Relaxed crystal structures

Pt3Sb2 (Ibam), relaxed in r2SCAN:
{"group": "Ibam", "cell": {"a": 6.548, "b": 11.01, "c": 5.356}, "sites": [["Pt", "4a", 0, 0, 0.25], ["Pt", "8j", 0.1284, 0.3897, 0], ["Sb", "8j", 0.2398, 0.1542, 0]]}

LiMgPt2Sb2 (P-4m2), relaxed in r2SCAN:
{"group": "P-4m2", "cell": {"a": 4.415, "c": 6.195}, "sites": [["Li", "1a", 0, 0, 0], ["Mg", "1c", 0.5, 0.5, 0.5], ["Sb", "1b", 0.5, 0.5, 0], ["Sb", "1d", 0, 0, 0.5], ["Pt", "2g", 0, 0.5, 0.2528]]}

LiMgPt2Sb2 (P-4m2), relaxed in PBEsol:
{"group": "P-4m2", "cell": {"a": 4.401, "c": 6.166}, "sites": [["Li", "1a", 0, 0, 0], ["Mg", "1c", 0.5, 0.5, 0.5], ["Sb", "1b", 0.5, 0.5, 0], ["Sb", "1d", 0, 0, 0.5], ["Pt", "2g", 0, 0.5, 0.2517]]}

LiMg2Pt3Sb3 (Imm2), relaxed in r2SCAN:
{"group": "Imm2", "cell": {"a": 4.405, "b": 13.235, "c": 6.276}, "sites": [["Li", "2a", 0, 0, 0], ["Mg", "4d", 0, 0.3315, 0.0009], ["Sb", "2a", 0, 0, 0.5028], ["Sb", "4d", 0, 0.338, 0.5004], ["Pt", "2b", 0, 0.5, 0.7583], ["Pt", "4d", 0, 0.1686, 0.7474]]}

LiMgPt2Sb2 (I-42d), relaxed in r2SCAN:
{"group": "I-42d", "cell": {"a": 6.242, "c": 12.395}, "sites": [["Li", "4a", 0, 0, 0], ["Mg", "4b", 0, 0, 0.5], ["Sb", "8c", 0, 0, 0.2464], ["Pt", "8d", 0.2555, 0.25, 0.125]]}

Mg3Pt3SnSb2 (Imm2), relaxed in r2SCAN:
{"group": "Imm2", "cell": {"a": 4.447, "b": 13.33, "c": 6.305}, "sites": [["Mg", "2a", 0, 0, 0], ["Mg", "4d", 0, 0.3349, 0.004], ["Sn", "2a", 0, 0, 0.5024], ["Sb", "4d", 0, 0.3331, 0.5025], ["Pt", "2b", 0, 0.5, 0.7512], ["Pt", "4d", 0, 0.1674, 0.753]]}
